Relaxed structures: MgHgF3

In MgHgF3, every Mg atom was replaced by Be or Ni. Each began in the structure of MgHgF3, and the atoms and the lattice relaxed within its symmetry.

MgHgF3 (Pm-3m), relaxed in PBEsol (Quantum ESPRESSO):
{"group": "Pm-3m", "cell": {"a": 3.995}, "sites": [["F", "3c", 0, 0.5, 0.5], ["Hg", "1a", 0, 0, 0], ["Mg", "1b", 0.5, 0.5, 0.5]]}

MgHgF3 (Pm-3m), relaxed in AM05+U (VASP):
{"group": "Pm-3m", "cell": {"a": 4.012}, "sites": [["F", "3c", 0, 0.5, 0.5], ["Hg", "1a", 0, 0, 0], ["Mg", "1b", 0.5, 0.5, 0.5]]}

MgHgF3 (Pm-3m), relaxed in r2SCAN (VASP):
{"group": "Pm-3m", "cell": {"a": 3.989}, "sites": [["F", "3c", 0, 0.5, 0.5], ["Hg", "1a", 0, 0, 0], ["Mg", "1b", 0.5, 0.5, 0.5]]}

MgHgF3 (Pm-3m), relaxed in PBE (CP2K):
{"group": "Pm-3m", "cell": {"a": 4.094}, "sites": [["F", "3c", 0, 0.5, 0.5], ["Hg", "1a", 0, 0, 0], ["Mg", "1b", 0.5, 0.5, 0.5]]}

BeHgF3 (Pm-3m), unstable to distortion according to a learned potential, relaxed in PBEsol (Quantum ESPRESSO):
{"group": "Pm-3m", "cell": {"a": 3.75}, "sites": [["Be", "1b", 0.5, 0.5, 0.5], ["F", "3c", 0, 0.5, 0.5], ["Hg", "1a", 0, 0, 0]]}

BeHgF3 (Pm-3m), unstable to distortion according to a learned potential, relaxed in AM05+U (VASP):
{"group": "Pm-3m", "cell": {"a": 3.764}, "sites": [["Be", "1b", 0.5, 0.5, 0.5], ["F", "3c", 0, 0.5, 0.5], ["Hg", "1a", 0, 0, 0]]}

BeHgF3 (Pm-3m), unstable to distortion according to a learned potential, relaxed in r2SCAN (VASP):
{"group": "Pm-3m", "cell": {"a": 3.762}, "sites": [["Be", "1b", 0.5, 0.5, 0.5], ["F", "3c", 0, 0.5, 0.5], ["Hg", "1a", 0, 0, 0]]}

NiHgF3 (Pm-3m), spin-polarized, relaxed in AM05+U (VASP):
{"group": "Pm-3m", "cell": {"a": 4.0}, "sites": [["F", "3c", 0, 0.5, 0.5], ["Hg", "1a", 0, 0, 0], ["Ni", "1b", 0.5, 0.5, 0.5]]}

NiHgF3 (Pm-3m), spin-polarized, relaxed in r2SCAN (VASP):
{"group": "Pm-3m", "cell": {"a": 4.019}, "sites": [["F", "3c", 0, 0.5, 0.5], ["Hg", "1a", 0, 0, 0], ["Ni", "1b", 0.5, 0.5, 0.5]]}

NiHgF3 (Pm-3m), spin-polarized, relaxed in PBE (CP2K):
{"group": "Pm-3m", "cell": {"a": 4.092}, "sites": [["F", "3c", 0, 0.5, 0.5], ["Hg", "1a", 0, 0, 0], ["Ni", "1b", 0.5, 0.5, 0.5]]}
